Relaxed surfaces of Fe3Sn (P63/mmc)

Miller indices refer to the conventional cell with roughly a = 5.5 Å, c = 4.3 Å. A slab's termination, or an adsorbate's site, needn't be the most stable one. Unless it was free, the lattice is the bulk crystal's, which may come from another functional.

A (10-10) slab (18 Fe and 6 Sn atoms, net moment 48 μB), relaxed in r2SCAN:
24
Lattice="4.3423 0 0 0 5.4929 0 0 0 26.9652" pbc="T T F"
Sn 3.257 0 7.028
Fe 3.257 2.746 7.487
Fe 1.086 1.489 8.014
Fe 1.086 4.004 8.014
Fe 3.257 1.449 9.483
Fe 3.257 4.044 9.483
Fe 1.086 2.746 10.131
Sn 1.086 0 10.32
Sn 3.257 2.746 11.895
Fe 3.257 0 12.077
Fe 1.086 1.248 12.759
Fe 1.086 4.245 12.759
Fe 3.257 1.248 14.207
Fe 3.257 4.245 14.207
Fe 1.086 0 14.888
Sn 1.086 2.746 15.07
Sn 3.257 0 16.646
Fe 3.257 2.746 16.834
Fe 1.086 1.449 17.482
Fe 1.086 4.044 17.482
Fe 3.257 1.489 18.951
Fe 3.257 4.004 18.951
Fe 1.086 2.746 19.478
Sn 1.086 0 19.937

A (0001) slab (18 Fe and 6 Sn atoms, net moment 49.1 μB), relaxed in r2SCAN:
24
Lattice="5.4929 0 0 -2.7464 4.757 0 0 0 25.1357" pbc="T T F"
Sn 2.746 1.586 6.795
Fe 0 1.494 7.235
Fe -1.453 4.01 7.235
Fe 1.453 4.01 7.235
Fe 1.263 0.729 9.269
Fe 4.23 0.729 9.269
Fe 2.746 3.299 9.269
Sn 0 3.171 9.381
Fe 0 1.418 11.479
Sn 2.746 1.586 11.476
Fe -1.519 4.048 11.479
Fe 1.519 4.048 11.479
Fe 1.228 0.709 13.656
Fe 4.265 0.709 13.656
Sn 0 3.171 13.659
Fe 2.746 3.339 13.656
Sn 2.746 1.586 15.754
Fe 0 1.458 15.867
Fe -1.483 4.028 15.867
Fe 1.483 4.028 15.867
Fe 1.293 0.747 17.9
Fe 4.199 0.747 17.9
Fe 2.746 3.263 17.9
Sn 0 3.171 18.341

A (21-30) slab (36 Fe and 12 Sn atoms, net moment 96 μB), relaxed in r2SCAN:
48
Lattice="4.3423 0 0 0 14.5327 0 0 0 25.9759" pbc="T T F"
Fe 3.257 11.031 7.421
Fe 1.086 9.757 7.771
Sn 3.257 13.679 7.797
Fe 1.086 12.045 8.435
Sn 1.086 7.333 8.88
Fe 3.257 9.062 8.944
Fe 3.257 1.466 9.13
Fe 1.086 0.132 9.31
Sn 3.257 4.122 9.435
Fe 3.257 11.426 9.733
Fe 1.086 2.52 10.063
Fe 1.086 10.001 10.102
Fe 3.257 6.692 10.587
Fe 3.257 14.108 10.596
Fe 1.086 5.319 10.799
Sn 1.086 12.525 11.086
Fe 3.257 1.981 11.449
Fe 1.086 7.669 11.639
Sn 3.257 9.367 11.615
Fe 1.086 0.64 11.689
Fe 3.257 4.777 12.131
Sn 1.086 3.175 12.664
Fe 3.257 11.861 12.739
Fe 1.086 10.558 12.938
Fe 3.257 7.089 13.038
Fe 1.086 5.786 13.237
Sn 3.257 14.472 13.312
Fe 1.086 12.87 13.845
Fe 3.257 2.474 14.287
Fe 3.257 9.978 14.337
Sn 1.086 8.28 14.361
Fe 1.086 1.133 14.527
Sn 3.257 5.122 14.89
Fe 3.257 12.328 15.177
Fe 1.086 3.539 15.38
Fe 1.086 10.955 15.389
Fe 3.257 0.594 15.913
Fe 3.257 7.645 15.874
Fe 1.086 6.221 16.243
Sn 1.086 13.525 16.541
Fe 3.257 2.983 16.666
Fe 1.086 1.648 16.846
Fe 1.086 8.585 17.032
Sn 3.257 10.314 17.096
Fe 3.257 5.602 17.541
Sn 1.086 3.968 18.179
Fe 3.257 7.89 18.205
Fe 1.086 6.616 18.555

A (11-20) slab (24 Fe and 8 Sn atoms, net moment 64.3 μB), relaxed in r2SCAN:
32
Lattice="4.3423 0 0 0 9.5139 0 0 0 24.9995" pbc="T T F"
Fe 3.257 0.651 7.461
Fe 1.086 8.863 7.461
Sn 3.257 3.199 8.196
Sn 1.086 6.315 8.196
Fe 1.086 1.518 8.576
Fe 3.257 7.996 8.576
Fe 3.257 0.72 9.806
Fe 1.086 4.05 9.796
Fe 3.257 5.464 9.796
Fe 1.086 8.794 9.806
Fe 3.257 3.277 10.971
Fe 1.086 6.237 10.971
Sn 1.086 1.617 11.25
Sn 3.257 7.897 11.25
Fe 1.086 4.106 12.257
Fe 3.257 5.407 12.257
Fe 3.257 0.651 12.743
Fe 1.086 8.863 12.743
Sn 3.257 3.14 13.75
Sn 1.086 6.374 13.75
Fe 1.086 1.48 14.028
Fe 3.257 8.034 14.028
Fe 3.257 0.707 15.203
Fe 1.086 4.037 15.193
Fe 3.257 5.477 15.193
Fe 1.086 8.807 15.203
Fe 3.257 3.239 16.423
Fe 1.086 6.275 16.423
Sn 1.086 1.558 16.803
Sn 3.257 7.956 16.803
Fe 1.086 4.106 17.538
Fe 3.257 5.408 17.538
